Orthorhombic Ti5C6 from first principles

This crystal was modelled from Ti5B6 (Cmmm; itself a constructed crystal) by replacing B by C.

Method
The geometry is from r2SCAN (VASP, 520 eV cutoff) under symmetry constraints. Values from PBEsol (VASP) and the machine-learned potential MACE-MPA-0 follow a separate relaxation.

Computing times, on virtual CPUs of a shared Intel Xeon server
Method | k-points | One run
r2SCAN (VASP) | 10×10×10 | 3.9 min on 6 CPUs
PBEsol (VASP) | 10×10×10 | 5.9 min on 2 CPUs
MACE-MPA-0 | n/a | under 1 s on 1 CPU
One run is the wall time to compute the 11-atom cell from scratch, at fixed geometry with those k-points, plus any analysis of its bands, orbitals and charges, which differs between methods.

A machine-learned potential finds that this structure, once disturbed, distorts and gains at least 330 meV per atom. The formation energy's elemental references include diamond-cubic C. The density of states is a broadened average over interpolated bands, and can be 20% or more from the value at the Fermi level itself.

Properties
Method | Formation energy (eV/atom) | Volume per atom (Å³) | Density of states within 0.4 eV of E_F (states/eV per atom)
r2SCAN | −0.332 | 10.11 | 0.34
PBEsol | −0.257 | 9.65 | 0.39
MACE-MPA-0 | −0.223 | 9.92 | n/a

It has no band gap in r2SCAN, and the states at the Fermi level are mainly Ti d and C p.

Stability
At 0 K, MACE-MPA-0 finds it unstable, with imaginary vibration at the zone centre (down to 118i cm⁻¹).

Structure
The crystal is orthorhombic (Cmmm). Its primitive cell in JSON:
{"lattice_angstrom": [[3.0866, 0.0, 0.0], [0.0, 0.0, 2.948], [1.5433, -12.224, 0.0]], "species": ["C", "C", "C", "C", "C", "C", "Ti", "Ti", "Ti", "Ti", "Ti"], "fractional": [[0.2961, 0.0, 0.4077], [0.7039, 0.0, 0.5923], [0.1162, 0.5, 0.7675], [0.8838, 0.5, 0.2325], [0.4708, 0.5, 0.0584], [0.5292, 0.5, 0.9416], [0.0, 0.0, 0.0], [0.3921, 0.0, 0.2158], [0.6079, 0.0, 0.7842], [0.1999, 0.5, 0.6002], [0.8001, 0.5, 0.3998]]}